Relaxed structures from a DFT study of F on O's site next to a vacancy of Si in Si2N2O (Cmc21)

They can include metastable forms, forms that only their symmetry keeps from distorting, and reference structures, such as a clean host or a free molecule. Many lattices were held, and may come from another functional. Learned potentials proposed many of the starting structures, and made any amorphous part.

A supercell with the defect (1 F, 64 N, 31 O and 63 Si atoms, charge -3), relaxed in r2SCAN:
159
Lattice="4.4423 8.2515 -9.7118 -4.4423 -8.2515 -9.7118 -13.327 -2.7505 0" pbc="T T T"
N -1.809 -0.835 -18.68
Si -1.571 -0.808 -17.087
Si -11.782 -3.573 -16.985
Si -10.418 -0.832 -16.993
Si -7.285 -0.811 -16.994
O -8.851 -1.162 -16.721
O -13.32 -3.862 -16.635
N -1.971 0.677 -16.25
N -11.356 -2.063 -16.247
N -2.468 -2.088 -16.226
N -6.354 -2.045 -16.242
N -6.962 0.71 -16.25
Si -10.457 -4.669 -14.575
Si -7.327 -4.665 -14.563
Si -11.771 -1.931 -14.581
Si -5.993 -1.92 -14.563
Si -2.848 -1.927 -14.583
Si -10.468 0.812 -14.568
Si -7.315 0.836 -14.572
Si -1.591 0.821 -14.608
O -8.901 -4.28 -14.346
O -4.424 -1.601 -14.302
O -8.893 1.137 -14.317
O -0.01 1.155 -14.333
N -10.807 -6.186 -13.821
N -11.411 -3.445 -13.823
N -6.384 -3.42 -13.819
N -2.482 -3.435 -13.802
N -10.825 -0.706 -13.823
N -6.924 -0.668 -13.817
N -1.945 -0.679 -13.805
N -6.402 2.083 -13.808
N -2.489 2.064 -13.794
Si -7.221 -6.365 -12.089
Si -10.403 -6.332 -12.142
Si -11.763 -3.592 -12.146
Si -6.035 -3.585 -12.13
Si -2.871 -3.579 -12.137
Si -10.457 -0.837 -12.147
Si -7.302 -0.822 -12.143
Si -1.583 -0.821 -12.141
Si -6.019 1.935 -12.137
Si -2.872 1.923 -12.135
Si -1.572 4.67 -12.131
Si 1.572 4.69 -12.134
O -8.853 -6.635 -11.887
O -13.338 -3.889 -11.882
O -4.442 -3.883 -11.902
O -8.877 -1.156 -11.916
O -4.448 1.587 -11.893
O -0.006 4.321 -11.897
N -15.256 -7.568 -11.384
N -11.353 -7.572 -11.389
N -10.862 -4.84 -11.394
N -6.98 -4.775 -11.405
N -11.38 -2.084 -11.391
N -2.49 -2.07 -11.376
N -6.359 -2.04 -11.393
N -10.834 0.664 -11.399
N -6.957 0.698 -11.387
N -1.958 0.68 -11.368
N -2.51 3.433 -11.37
N -6.351 3.451 -11.385
N 1.939 6.18 -11.41
Si -16.146 -10.157 -9.703
Si -14.845 -7.414 -9.719
Si -11.695 -7.399 -9.711
Si -7.364 -4.704 -9.704
Si -10.434 -4.639 -9.731
Si -11.758 -1.937 -9.715
Si -6.014 -1.933 -9.709
Si -2.861 -1.927 -9.703
Si -10.49 0.815 -9.716
Si -7.332 0.831 -9.712
Si -1.577 0.829 -9.699
Si -6.021 3.587 -9.707
Si -2.867 3.584 -9.693
Si -1.531 6.337 -9.711
Si 1.649 6.369 -9.702
O -8.925 -4.11 -9.597
O -13.275 -7.046 -9.488
O -4.432 -1.597 -9.46
O -8.906 1.133 -9.467
O -0.003 1.171 -9.481
O 0.023 6.638 -9.485
F -4.294 -6.959 -9.364
O -4.445 3.901 -9.439
N -15.156 -8.942 -8.971
N -11.364 -8.921 -8.957
N -10.753 -6.166 -8.954
N -11.445 -3.456 -8.964
N -6.4 -3.416 -8.964
N -2.475 -3.444 -8.966
N -10.806 -0.721 -8.967
N -6.931 -0.67 -8.958
N -6.403 2.075 -8.96
N 1.855 4.738 -8.99
N -6.95 4.827 -8.952
N -1.942 4.83 -8.951
N -7.191 -6.121 -8.947
N -1.937 -0.682 -8.942
N -2.497 2.072 -8.942
Si -7.335 -6.336 -7.356
Si -10.413 -6.316 -7.264
Si -11.773 -3.581 -7.284
Si -6.034 -3.614 -7.305
Si -2.876 -3.593 -7.296
Si -10.454 -0.834 -7.289
Si -7.3 -0.84 -7.286
Si -1.589 -0.819 -7.253
Si -6.019 1.926 -7.287
Si -2.863 1.931 -7.258
Si -1.561 4.684 -7.277
Si 1.576 4.688 -7.303
O -4.443 -3.922 -7.067
O -4.446 1.602 -7.052
O -13.342 -3.906 -7.013
O -8.877 -1.154 -7.034
O 0 4.343 -7.005
O -8.897 -6.656 -6.852
N -15.256 -7.575 -6.54
N -10.832 -4.803 -6.526
N -6.925 -4.827 -6.496
N -11.386 -2.07 -6.535
N -6.375 -2.079 -6.532
N -2.521 -2.084 -6.55
N -10.828 0.674 -6.537
N -6.936 0.677 -6.531
N -1.953 0.688 -6.506
N -6.386 3.434 -6.538
N -2.521 3.463 -6.539
Si -10.454 -4.66 -4.854
Si -7.305 -4.686 -4.856
Si -11.774 -1.916 -4.86
Si -6.007 -1.938 -4.859
Si -2.854 -1.944 -4.859
Si -10.456 0.83 -4.866
Si -7.297 0.825 -4.855
Si -1.602 0.817 -4.785
O -8.882 -4.356 -4.584
O -4.436 -1.617 -4.615
O -8.875 1.142 -4.614
O -0.008 1.177 -4.64
N -1.879 -0.76 -4.157
N -2.53 -3.473 -4.116
N -11.371 -3.414 -4.1
N -6.398 -3.431 -4.085
N -10.828 -0.681 -4.106
N -6.93 -0.686 -4.102
N -2.561 2.086 -4.136
Si -11.78 -3.59 -2.429
Si -10.461 -0.831 -2.434
Si -7.298 -0.827 -2.424
Si -1.547 -0.781 -2.403
O -13.303 -4.041 -2.234
O -8.881 -1.145 -2.191
N -1.752 0.738 -1.902
N -11.39 -2.07 -1.67
N -6.39 -2.074 -1.666
